Relaxed structures from a DFT study of the reaction N-H* + AlMe3 → N-AlMe2* + CH4 (first ligand exchange) on β-Si3N4(0001) with 6.0 NH2 and 6.0 NH per nm²

They can include metastable forms and reference structures, such as a clean host or a free molecule. Learned potentials proposed many of the starting structures, and made any amorphous part.

A slab (AlC2H50N69Si45), relaxed in r2SCAN+rVV10 with the first 60 atoms held:
167
Lattice="13.1581 0 0 -6.5791 11.3953 0 0 0 25" pbc="T T F"
H 10.907 0.976 6
H 6.859 1.361 6
H 1.971 1.461 6
H 4.328 4.775 6
H 0.28 5.159 6
H 8.55 5.26 6
H -2.251 8.573 6
H 6.859 8.958 6
H 1.971 9.058 6
H 4.546 1.866 6.36
H -0.657 2.727 6.36
H 9.269 3.005 6.359
H -2.033 5.664 6.36
H 5.922 6.525 6.36
H 2.689 6.803 6.359
H 4.546 9.463 6.36
H -0.657 10.323 6.36
H -3.89 10.602 6.359
N 8.772 0 7.197
Si 10.487 0.212 7.197
Si 7.731 1.379 7.197
Si 1.52 2.207 7.197
N -0.203 2.392 7.197
N 4.609 2.426 7.197
N 8.752 2.779 7.197
N 2.193 3.798 7.197
Si 3.908 4.011 7.197
Si 1.152 5.177 7.197
Si 8.099 6.006 7.197
N -1.97 6.225 7.197
N 6.376 6.191 7.197
N 2.173 6.577 7.197
N -4.386 7.597 7.197
Si -2.672 7.809 7.197
Si 7.731 8.975 7.197
Si 1.52 9.804 7.197
N -0.203 9.989 7.197
N 4.609 10.023 7.197
N -4.406 10.375 7.197
N 4.386 0 8.649
N 10.985 1.02 8.649
N 1.97 1.372 8.649
N 6.783 1.406 8.649
Si 5.059 1.591 8.649
Si -1.152 2.42 8.649
Si 9.251 3.586 8.649
N -2.193 3.799 8.649
N 4.406 4.818 8.649
N 0.203 5.205 8.649
N 8.549 5.171 8.649
Si -1.52 5.389 8.649
Si 5.427 6.218 8.649
Si 2.672 7.384 8.649
N 4.386 7.597 8.649
N -2.173 8.617 8.649
N 1.97 8.969 8.649
N 6.782 9.003 8.649
Si 5.059 9.188 8.649
Si -1.152 10.017 8.649
Si -3.908 11.183 8.649
Si 10.486 0.197 10.094
Si 7.738 1.38 10.104
Si 1.508 2.202 10.11
N -0.217 2.386 10.089
N 4.619 2.41 10.102
N 8.752 2.789 10.084
N 2.19 3.794 10.121
Si 3.909 3.996 10.098
Si 1.163 5.187 10.098
Si 8.08 6.009 10.097
N -1.959 6.22 10.094
N 6.357 6.192 10.096
N 2.181 6.589 10.091
N -4.383 7.598 10.128
Si -2.664 7.805 10.097
Si 7.737 8.987 10.099
Si 1.501 9.802 10.099
N -0.228 9.983 10.126
N 4.619 10.011 10.089
N -4.392 10.387 10.104
N 2.19 11.389 10.11
N 10.971 1.006 11.54
Si -1.18 2.403 11.533
Si 9.248 3.603 11.532
N 4.387 4.809 11.546
N 8.521 5.171 11.548
Si -1.495 5.375 11.54
Si 5.396 6.206 11.549
N 1.96 8.978 11.541
N 6.788 9.001 11.546
N 1.959 1.379 11.574
N 6.807 1.393 11.567
Si 5.091 1.581 11.559
N -2.196 3.803 11.615
N 0.218 5.218 11.551
Si 2.659 7.404 11.554
N -2.183 8.602 11.575
Si 5.067 9.19 11.553
Si -1.13 9.999 11.636
Si -3.899 11.203 11.562
N 4.379 7.601 11.65
N -2.18 11.39 11.671
N -0.188 2.412 12.907
N 4.601 2.485 12.924
N 8.772 2.74 12.909
N -2.024 6.226 12.935
N 6.385 6.183 12.944
N 2.16 6.518 12.931
Si -2.752 7.757 12.949
N 4.588 10.068 12.935
N -4.407 10.295 12.929
Si 10.466 0.231 13.009
Si 7.752 1.381 13.037
Si 1.495 2.218 13.038
Si 3.89 4.03 13.013
Si 1.143 5.149 13.016
Si 8.073 5.968 13.013
Si 7.695 8.953 13.012
Si 1.526 9.793 13.015
N 8.719 7.568 13.149
N -0.184 9.928 13.076
N 2.179 11.385 13.142
N 2.194 3.79 13.156
H 9.515 2.711 13.606
H -0.556 3.024 13.63
H -2.453 5.577 13.596
H 2.91 6.488 13.619
H 6.041 6.852 13.63
H 4.118 9.438 13.592
H 4.571 1.922 13.762
H -4.003 10.643 13.788
N 10.87 1.137 14.419
N 4.31 4.901 14.443
N 0.154 5.048 14.425
N 8.66 5.168 14.429
N 6.737 8.911 14.437
N 2.261 8.973 14.352
H 1.933 8.037 14.539
N -2.261 8.435 14.549
H 4.006 0.465 14.612
H 11.835 1.318 14.649
N 1.713 1.475 14.566
N 6.996 1.607 14.56
H 6.412 2.428 14.643
H 8.396 4.202 14.569
H 5.281 5.103 14.626
H -0.494 5.788 14.634
H 6.018 9.603 14.585
H 1.294 0.574 14.74
Al -0.932 9.858 14.785
H -3.103 8.718 15.044
H 6.562 0.845 15.053
H 2.539 1.598 15.127
H -1.894 7.644 15.075
H 10.309 0.946 15.237
H 2.242 9.516 15.204
H 3.81 4.635 15.278
H 0.601 4.68 15.251
H 8.558 5.698 15.283
H 7.141 8.562 15.292
C -2.128 11.306 15.436
H -2.962 10.858 15.997
H 4.897 0.634 16.125
H 0.478 8.212 16.329
C 0.022 9.205 16.396
H 0.794 9.882 16.779
H -0.735 9.156 17.191

A slab (AlC2H50N69Si45), relaxed in r2SCAN+rVV10 with the first 60 atoms held:
167
Lattice="13.1581 0 0 -6.5791 11.3953 0 0 0 25" pbc="T T F"
H 10.907 0.976 6
H 6.859 1.361 6
H 1.971 1.461 6
H 4.328 4.775 6
H 0.28 5.159 6
H 8.55 5.26 6
H -2.251 8.573 6
H 6.859 8.958 6
H 1.971 9.058 6
H 4.546 1.866 6.36
H -0.657 2.727 6.36
H 9.268 3.005 6.359
H -2.033 5.664 6.36
H 5.922 6.525 6.36
H 2.69 6.803 6.359
H 4.546 9.463 6.36
H -0.657 10.323 6.36
H -3.89 10.602 6.359
N 8.772 0 7.197
Si 10.487 0.212 7.197
Si 7.731 1.378 7.197
Si 1.52 2.207 7.197
N -0.203 2.392 7.197
N 4.609 2.426 7.197
N 8.752 2.779 7.197
N 2.193 3.798 7.197
Si 3.908 4.011 7.197
Si 1.152 5.177 7.197
Si 8.099 6.006 7.197
N -1.97 6.225 7.197
N 6.376 6.19 7.197
N 2.173 6.577 7.197
N -4.386 7.597 7.197
Si -2.672 7.809 7.197
Si 7.731 8.975 7.197
Si 1.52 9.804 7.197
N -0.203 9.989 7.197
N 4.609 10.023 7.197
N -4.406 10.375 7.197
N 4.386 0 8.649
N 10.985 1.02 8.649
N 1.97 1.372 8.649
N 6.782 1.406 8.649
Si 5.059 1.591 8.649
Si -1.152 2.42 8.649
Si 9.251 3.586 8.649
N -2.193 3.798 8.649
N 4.406 4.818 8.649
N 0.203 5.205 8.649
N 8.549 5.171 8.649
Si -1.52 5.39 8.649
Si 5.427 6.218 8.649
Si 2.672 7.384 8.649
N 4.386 7.597 8.649
N -2.173 8.617 8.649
N 1.97 8.969 8.649
N 6.782 9.003 8.649
Si 5.059 9.188 8.649
Si -1.152 10.017 8.649
Si -3.908 11.183 8.649
N 8.773 0.001 10.118
Si 10.496 0.199 10.095
Si 7.742 1.392 10.096
Si 1.507 2.207 10.101
N -0.215 2.402 10.089
N 4.61 2.406 10.089
N 8.753 2.801 10.095
N 2.193 3.799 10.132
Si 3.914 3.996 10.102
Si 1.158 5.189 10.104
Si 8.085 6.011 10.102
N -1.962 6.214 10.096
N 6.359 6.194 10.099
N 2.184 6.591 10.097
N -4.388 7.603 10.137
Si -2.666 7.798 10.104
Si 7.728 8.988 10.105
Si 1.512 9.808 10.096
N -0.215 9.975 10.099
N 4.614 10.007 10.107
N -4.403 10.387 10.096
N 10.986 1.02 11.527
N 6.791 1.409 11.541
Si 5.075 1.556 11.532
Si -1.166 2.416 11.545
N 1.974 8.98 11.55
N 1.957 1.37 11.553
Si 9.241 3.613 11.556
N -2.195 3.807 11.645
N 4.415 4.793 11.559
N 0.22 5.235 11.563
N 8.53 5.191 11.561
Si -1.503 5.391 11.56
Si 5.409 6.21 11.557
Si 2.676 7.401 11.554
N -2.167 8.588 11.568
N 6.782 9.015 11.562
Si 5.05 9.22 11.611
Si -1.144 9.982 11.57
Si -3.908 11.193 11.556
N -2.185 11.364 11.647
N 4.388 7.603 11.662
N -0.144 2.441 12.915
N 4.549 2.402 12.9
N 8.727 2.762 12.94
N -2.026 6.248 12.947
N 6.415 6.218 12.941
N -4.411 10.324 12.949
Si 10.502 0.237 12.999
Si 7.719 1.387 13.003
Si 1.545 2.216 13.012
Si 3.915 3.974 13.007
Si 1.156 5.167 13.022
Si 8.107 6.004 13.032
N 2.186 6.537 12.951
Si -2.69 7.818 13.029
Si 7.722 8.962 12.998
Si 1.59 9.846 12.992
N -0.121 9.989 12.957
N 4.569 10.056 13.012
N 8.784 0.039 13.143
N 2.205 3.805 13.175
N 8.755 7.599 13.199
H 4.16 1.781 13.605
H 9.517 2.648 13.585
H -0.482 3.12 13.596
H -2.433 5.607 13.628
H 2.968 6.469 13.6
H -3.637 10.25 13.612
H -0.453 10.693 13.62
H 5.943 6.636 13.736
N 10.86 1.298 14.32
N 6.72 1.283 14.414
N 2.105 1.394 14.424
N 4.429 4.726 14.446
N 0.156 5.092 14.428
N 8.655 5.187 14.445
N -2.258 8.736 14.428
N 2.231 9.071 14.45
H 11.839 1.495 14.47
H 1.961 8.095 14.535
N 6.714 9.078 14.474
H 1.843 0.43 14.555
H 6.044 2.021 14.554
H 8.405 4.218 14.573
H 5.406 4.863 14.645
H -0.511 5.838 14.567
H -1.281 8.953 14.558
Al 4.517 9.201 14.709
H 6.817 10.025 14.833
H 10.449 0.981 15.186
H 7.081 8.465 15.196
H 7.237 1.104 15.265
H 2.051 1.921 15.283
H 3.89 4.575 15.283
H 0.644 4.869 15.284
H 8.641 5.711 15.306
H -2.689 8.429 15.289
H 1.892 9.565 15.271
H 3.63 6.726 15.379
C 4.362 7.465 15.69
H 5.285 6.911 15.896
H 5.393 11.267 16.201
C 4.684 10.438 16.29
H 3.743 10.881 16.643
H 4.02 7.835 16.666
H 5.037 9.824 17.129

A slab (AlC2H50N69Si45), relaxed in r2SCAN+rVV10 with the first 60 atoms held:
167
Lattice="13.1581 0 0 -6.5791 11.3953 0 0 0 25" pbc="T T F"
H 10.907 0.976 6
H 6.859 1.361 6
H 1.971 1.461 6
H 4.328 4.775 6
H 0.28 5.159 6
H 8.55 5.26 6
H -2.251 8.573 6
H 6.859 8.958 6
H 1.971 9.058 6
H 4.546 1.866 6.36
H -0.657 2.727 6.36
H 9.269 3.005 6.359
H -2.033 5.664 6.36
H 5.922 6.525 6.36
H 2.689 6.803 6.359
H 4.546 9.463 6.36
H -0.657 10.323 6.36
H -3.89 10.602 6.359
N 8.772 0 7.197
Si 10.487 0.212 7.197
Si 7.731 1.379 7.197
Si 1.52 2.207 7.197
N -0.203 2.392 7.197
N 4.609 2.426 7.197
N 8.752 2.779 7.197
N 2.193 3.798 7.197
Si 3.908 4.011 7.197
Si 1.152 5.177 7.197
Si 8.099 6.006 7.197
N -1.97 6.225 7.197
N 6.376 6.191 7.197
N 2.173 6.577 7.197
N -4.386 7.597 7.197
Si -2.672 7.809 7.197
Si 7.731 8.975 7.197
Si 1.52 9.804 7.197
N -0.203 9.989 7.197
N 4.609 10.023 7.197
N -4.406 10.375 7.197
N 4.386 0 8.649
N 10.985 1.02 8.649
N 1.97 1.372 8.649
N 6.783 1.406 8.649
Si 5.059 1.591 8.649
Si -1.152 2.42 8.649
Si 9.251 3.586 8.649
N -2.193 3.799 8.649
N 4.406 4.818 8.649
N 0.203 5.205 8.649
N 8.549 5.171 8.649
Si -1.52 5.389 8.649
Si 5.427 6.218 8.649
Si 2.672 7.384 8.649
N 4.386 7.597 8.649
N -2.173 8.617 8.649
N 1.97 8.969 8.649
N 6.782 9.003 8.649
Si 5.059 9.188 8.649
Si -1.152 10.017 8.649
Si -3.908 11.183 8.649
Si 10.492 0.201 10.102
Si 7.738 1.389 10.103
Si 1.505 2.208 10.102
N -0.219 2.392 10.095
N 4.617 2.413 10.094
N 8.76 2.792 10.095
N 2.193 3.799 10.132
Si 3.914 3.998 10.101
Si 1.159 5.189 10.102
Si 8.086 6.006 10.102
N -1.962 6.211 10.095
N 6.361 6.19 10.094
N 2.181 6.591 10.094
N -4.386 7.597 10.132
Si -2.665 7.797 10.102
Si 7.739 8.987 10.101
Si 1.505 9.802 10.107
N -0.219 9.988 10.094
N 4.617 10.01 10.094
N -4.399 10.389 10.094
N 2.193 11.394 10.133
N 4.384 0.001 11.644
N 10.991 1 11.557
N 1.95 1.375 11.556
N 6.796 1.421 11.556
Si 5.076 1.585 11.554
Si -1.164 2.408 11.556
Si 9.245 3.601 11.557
N -2.194 3.798 11.649
N 4.414 4.799 11.556
N 0.216 5.221 11.557
N 8.53 5.175 11.557
Si -1.505 5.385 11.556
Si 5.418 6.206 11.555
Si 2.668 7.402 11.553
N 4.387 7.597 11.648
N -2.169 8.6 11.556
N 1.945 8.971 11.567
N 6.795 9.017 11.557
Si 5.076 9.183 11.552
Si -1.164 10.007 11.554
Si -3.913 11.198 11.555
N -0.155 2.426 12.935
N 4.562 2.448 12.936
N 8.753 2.724 12.939
N 6.422 6.221 12.938
N -2.02 6.25 12.937
N 2.199 6.502 12.933
N -0.163 10.032 12.933
N 4.555 10.048 12.933
N -4.404 10.321 12.938
Si 10.473 0.23 13.022
Si 7.72 1.363 13.023
Si 1.538 2.206 13.02
Si 3.9 4.019 13.016
Si 1.146 5.153 13.017
Si 8.117 6.007 13.021
Si -2.681 7.824 13.02
Si 7.724 8.96 13.019
Si 1.528 9.81 13.041
N 8.771 0.002 13.191
N 2.196 3.794 13.184
N -4.387 7.597 13.187
H 4.147 1.815 13.62
H 9.508 2.681 13.622
H -0.496 3.1 13.62
H -2.433 5.618 13.622
H 2.982 6.405 13.582
H 6.08 6.896 13.62
H 4.165 9.406 13.617
H -3.646 10.277 13.619
H -0.512 10.701 13.618
H 1.829 7.925 14.224
N 10.935 1.126 14.421
N 6.712 1.297 14.424
N 2.096 1.375 14.428
N 4.339 4.926 14.424
N 0.148 5.101 14.427
N 8.676 5.175 14.428
N -2.234 8.724 14.427
N 1.968 8.916 14.441
N 6.717 8.903 14.428
H 11.914 1.347 14.535
H -0.518 5.851 14.545
H 1.788 0.422 14.561
H 6.048 2.044 14.564
H 8.366 4.223 14.564
H 5.32 5.128 14.555
H -1.251 8.923 14.555
H 6.086 9.682 14.558
H 10.511 0.83 15.288
H 7.18 1.044 15.282
H 2.03 1.909 15.283
H 3.915 4.591 15.279
H 0.654 4.924 15.284
H 8.62 5.709 15.284
H -2.66 8.397 15.283
H 7.219 8.695 15.281
Al 2.318 9.151 16.166
H 8.818 0.351 16.365
H 2.864 6.689 16.609
C 2.504 10.905 17.008
C 2.494 7.517 17.222
H 3.529 11.07 17.358
H 1.525 7.203 17.627
H 1.875 10.966 17.903
H 3.165 7.628 18.077
